Relaxed structures: Fm-3m Pt(111) on R-3 ZnGeO3(0001)

3 cells of Pt(111) on 1 of ZnGeO3(0001), with [11-2] along [1-210]; the film is strained by +3.0% and +3.0% in the plane and −3.6% along its normal. The learned potential PET-MAD placed the film on the substrate, for up to three pairs of terminations. DFT then relaxed up to 6 Å on each side of the interface, with the rest of the substrate held and the rest of the film rigid, and the same atoms of each slab alone.

The interface (Ge8O24Pt18Zn8), relaxed in r2SCAN+rVV10:
58
Lattice="4.9655 0 0 -2.4827 4.3002 0 0 0 43.2" pbc="T T F"
Zn -2.481 4.299 6.707
O 1.858 0.025 6.984
O 4.014 1.595 6.983
O 1.577 2.681 6.986
Ge -0.001 2.866 7.943
Ge 2.482 1.433 8.101
O 0.867 1.595 9.093
O -1.532 2.75 9.095
O 0.666 4.253 9.095
Zn -2.482 4.299 9.915
Zn 0 2.867 10.809
O 1.509 0.121 11.596
O 4.107 1.246 11.596
O 1.833 2.933 11.596
Ge 2.483 1.433 12.505
Ge 0 0 12.802
O 3.342 0.187 13.71
O 0.974 1.313 13.71
O 3.132 2.8 13.71
Zn 0 2.867 14.487
Zn 2.483 1.433 15.415
O -0.65 1.5 16.192
O 1.509 2.988 16.192
O -0.859 4.113 16.192
Ge 0 0 17.101
Ge 0 2.867 17.398
O 0.65 1.367 18.306
O -1.624 3.054 18.306
O 0.974 4.179 18.306
Zn 2.482 1.433 19.062
Zn 2.48 4.299 20.023
O 1.831 0.042 20.797
O 4.005 1.563 20.796
O 1.602 2.689 20.797
Ge -0.003 2.864 21.785
Ge 2.479 1.431 21.939
O 0.892 1.597 22.889
O -1.548 2.72 22.893
O 0.643 4.274 22.894
Zn 2.478 4.296 23.539
Pt 3.334 2.796 25.549
Pt 0.749 4.288 25.548
Pt 0.837 1.461 25.556
Pt -0.002 0.007 27.731
Pt 2.483 1.443 27.789
Pt 0.001 2.877 27.791
Pt 1.648 0.022 29.918
Pt -0.815 1.443 29.918
Pt 1.669 2.899 29.92
Pt 3.314 0.016 32.07
Pt 0.832 1.45 32.07
Pt -1.651 2.883 32.07
Pt 0.005 0.018 34.236
Pt 2.488 1.452 34.236
Pt 0.005 2.885 34.236
Pt 1.66 0.021 36.438
Pt -0.822 1.455 36.438
Pt 1.66 2.888 36.438

The strained slab of Fm-3m Pt(111) alone (Pt18), relaxed in r2SCAN+rVV10:
18
Lattice="4.9655 0 0 -2.4827 4.3002 0 0 0 24" pbc="T T F"
Pt 0.807 1.414 6.578
Pt 3.29 2.848 6.578
Pt 0.807 4.281 6.578
Pt 2.465 1.42 8.781
Pt -0.017 2.853 8.781
Pt 2.465 4.287 8.781
Pt 4.127 1.431 10.935
Pt 1.644 2.865 10.935
Pt -0.838 4.298 10.935
Pt 0.817 1.432 13.085
Pt 3.3 2.866 13.085
Pt 0.817 4.299 13.085
Pt 4.956 0.001 15.25
Pt 2.473 1.434 15.25
Pt -0.009 2.868 15.25
Pt 1.646 0.004 17.453
Pt 4.129 1.437 17.453
Pt 1.646 2.871 17.453
